Relaxed structures from a DFT study of Ni substituting for Al at the Σ3 (111)[1-10] symmetric tilt grain boundary in CsCl-type RuAl

They can include metastable forms and reference structures, such as a clean host or a free molecule. Learned potentials proposed many of the starting structures, and made any amorphous part.

A periodic cell (Al55NiRu56), relaxed in r2SCAN with the first 20 atoms held:
112
Lattice="8.4373 0 0 4.2186 7.3069 0 0 0 24.9677" pbc="T T T"
Al 4.219 1.218 0
Al 8.437 1.218 0
Al 6.328 4.871 0
Al 10.547 4.871 0
Ru 2.109 0 1.16
Ru 6.328 0 1.16
Ru 4.219 3.653 1.16
Ru 8.437 3.653 1.16
Al 2.109 2.436 1.958
Al 6.328 2.436 1.958
Al 4.219 6.089 1.958
Al 8.437 6.089 1.958
Al 2.109 2.436 23.01
Al 6.328 2.436 23.01
Al 4.219 6.089 23.01
Al 8.437 6.089 23.01
Ru 2.109 0 23.808
Ru 6.328 0 23.808
Ru 4.219 3.653 23.808
Ru 8.437 3.653 23.808
Ru 4.219 1.217 2.617
Ru 8.437 1.217 2.617
Ru 6.328 4.87 2.617
Ru 10.547 4.87 2.617
Al 4.218 3.652 3.751
Al 8.437 3.652 3.751
Al 6.328 7.305 3.751
Al 10.547 7.305 3.751
Ru 2.109 2.434 4.49
Ru 6.328 2.434 4.492
Ru 4.218 6.088 4.492
Ru 8.438 6.088 4.492
Al 4.219 1.217 5.362
Al 8.437 1.217 5.362
Al 6.328 4.87 5.358
Al 10.546 4.87 5.362
Ru 6.328 0 6.242
Ru 4.22 3.654 6.241
Ru 8.436 3.654 6.242
Ru 6.328 7.305 6.241
Al 2.11 2.437 7.116
Al 6.328 2.436 7.125
Al 4.219 6.09 7.125
Al 8.438 6.09 7.124
Ru 4.22 1.219 7.988
Ru 8.436 1.219 7.988
Ru 6.328 4.873 7.991
Ru 10.547 4.875 7.989
Al 6.328 0.002 8.739
Al 4.223 3.658 8.735
Al 8.433 3.658 8.736
Al 6.328 7.303 8.735
Ru 2.11 2.435 9.836
Ru 6.328 2.455 9.866
Ru 4.234 6.081 9.866
Ru 8.422 6.082 9.865
Al 4.229 1.213 10.53
Al 8.429 1.214 10.529
Al 10.547 4.881 10.529
Al 6.329 4.873 10.56
Ru 6.33 -0.001 11.336
Ru 2.109 0.07 11.324
Ru 4.159 3.62 11.324
Ru 8.498 3.619 11.325
Ni 2.109 2.439 12.484
Al 6.328 2.487 12.484
Al 4.262 6.066 12.484
Al 8.393 6.066 12.483
Ru 6.326 0 13.632
Ru 2.109 0.071 13.643
Ru 4.157 3.619 13.643
Ru 8.496 3.62 13.643
Al 4.227 1.215 14.439
Al 8.427 1.214 14.438
Al 6.326 4.874 14.407
Al 10.546 4.882 14.439
Ru 2.107 2.436 15.133
Ru 6.327 2.456 15.102
Ru 4.233 6.083 15.103
Ru 8.421 6.082 15.102
Al 6.327 0.003 16.229
Al 4.222 3.659 16.232
Al 8.432 3.659 16.233
Al 6.327 7.304 16.233
Ru 4.22 1.22 16.98
Ru 8.435 1.22 16.98
Ru 6.327 4.873 16.977
Ru 10.546 4.876 16.979
Al 6.327 2.437 17.843
Al 4.218 6.091 17.843
Al 8.437 6.091 17.843
Al 2.109 2.438 17.852
Ru 6.327 0.001 18.726
Ru 4.22 3.655 18.726
Ru 8.435 3.655 18.727
Ru 6.328 7.306 18.727
Al 4.218 1.218 19.606
Al 8.437 1.217 19.606
Al 6.327 4.871 19.609
Al 10.546 4.871 19.606
Ru 2.109 2.435 20.478
Ru 6.328 2.434 20.476
Ru 4.218 6.089 20.476
Ru 8.438 6.088 20.476
Al 4.218 3.652 21.217
Al 8.437 3.652 21.217
Al 6.328 7.306 21.217
Al 10.546 7.306 21.217
Ru 4.218 1.217 22.351
Ru 8.437 1.217 22.351
Ru 6.328 4.87 22.351
Ru 10.546 4.87 22.351

A periodic cell (Al55NiRu56), relaxed in r2SCAN with the first 20 atoms held:
112
Lattice="8.4373 0 0 4.2186 7.3069 0 0 0 24.9677" pbc="T T T"
Al 4.219 1.218 0
Al 8.437 1.218 0
Al 6.328 4.871 0
Al 10.547 4.871 0
Ru 2.109 0 1.16
Ru 6.328 0 1.16
Ru 4.219 3.653 1.16
Ru 8.437 3.653 1.16
Al 2.109 2.436 1.958
Al 6.328 2.436 1.958
Al 4.219 6.089 1.958
Al 8.437 6.089 1.958
Al 2.109 2.436 23.01
Al 6.328 2.436 23.01
Al 4.219 6.089 23.01
Al 8.437 6.089 23.01
Ru 2.109 0 23.808
Ru 6.328 0 23.808
Ru 4.219 3.653 23.808
Ru 8.437 3.653 23.808
Ru 4.219 1.218 2.618
Ru 8.437 1.216 2.62
Ru 6.327 4.871 2.62
Ru 10.547 4.871 2.62
Al 2.111 -0.001 3.754
Al 6.327 -0.001 3.754
Al 4.219 3.652 3.754
Al 8.438 3.652 3.752
Ru 2.11 2.435 4.494
Ru 6.328 2.435 4.494
Ru 4.219 6.088 4.496
Ru 8.438 6.087 4.494
Al 4.219 1.218 5.364
Al 8.438 1.216 5.368
Al 6.327 4.872 5.368
Al 10.548 4.871 5.368
Ru 2.116 0.004 6.249
Ru 6.322 0.004 6.249
Ru 4.219 3.647 6.249
Ru 8.438 3.654 6.244
Al 2.114 2.434 7.13
Al 6.324 2.434 7.13
Al 4.219 6.091 7.123
Al 8.438 6.095 7.13
Ru 4.219 1.219 8.035
Ru 8.438 1.226 8.002
Ru 6.333 4.87 8.001
Ru 10.542 4.87 8.001
Al 2.108 0.001 8.738
Al 6.329 0.001 8.738
Al 4.219 3.656 8.738
Al 8.437 3.656 8.741
Ru 2.126 2.428 9.863
Ru 6.313 2.428 9.863
Ru 4.219 6.09 9.864
Ru 8.438 6.107 9.862
Al 8.438 1.211 10.535
Al 6.322 4.875 10.534
Al 10.553 4.875 10.534
Ni 4.219 1.218 10.629
Ru 2.16 0.028 11.31
Ru 6.279 0.028 11.311
Ru 4.219 3.595 11.31
Ru 8.438 3.652 11.324
Al 4.219 6.09 12.447
Al 2.123 2.428 12.471
Al 6.315 2.428 12.471
Al 8.438 6.104 12.471
Ru 4.218 3.659 13.628
Ru 8.436 3.652 13.645
Ru 6.322 7.302 13.629
Ru 10.552 7.302 13.629
Al 4.218 1.217 14.417
Al 8.437 1.218 14.433
Al 6.328 4.87 14.432
Al 10.545 4.869 14.433
Ru 2.112 2.434 15.089
Ru 6.325 2.435 15.089
Ru 4.218 6.089 15.078
Ru 8.437 6.092 15.09
Al 2.109 0.001 16.226
Al 6.328 0.001 16.226
Al 4.218 3.655 16.225
Al 8.437 3.655 16.231
Ru 4.218 1.219 16.965
Ru 8.437 1.218 16.966
Ru 6.327 4.873 16.966
Ru 10.547 4.873 16.966
Al 2.109 2.436 17.839
Al 6.328 2.436 17.84
Al 4.218 6.09 17.837
Al 8.437 6.09 17.839
Ru 2.109 -0.001 18.72
Ru 6.328 -0.001 18.72
Ru 4.218 3.654 18.719
Ru 8.437 3.653 18.722
Al 4.219 1.217 19.599
Al 8.437 1.217 19.601
Al 6.328 4.87 19.601
Al 10.546 4.87 19.601
Ru 2.109 2.434 20.474
Ru 6.328 2.434 20.474
Ru 4.218 6.088 20.474
Ru 8.437 6.088 20.475
Al 4.218 3.651 21.213
Al 8.437 3.652 21.214
Al 6.328 7.305 21.213
Al 10.546 7.305 21.213
Ru 4.218 1.217 22.352
Ru 8.437 1.217 22.352
Ru 6.328 4.87 22.352
Ru 10.547 4.87 22.352
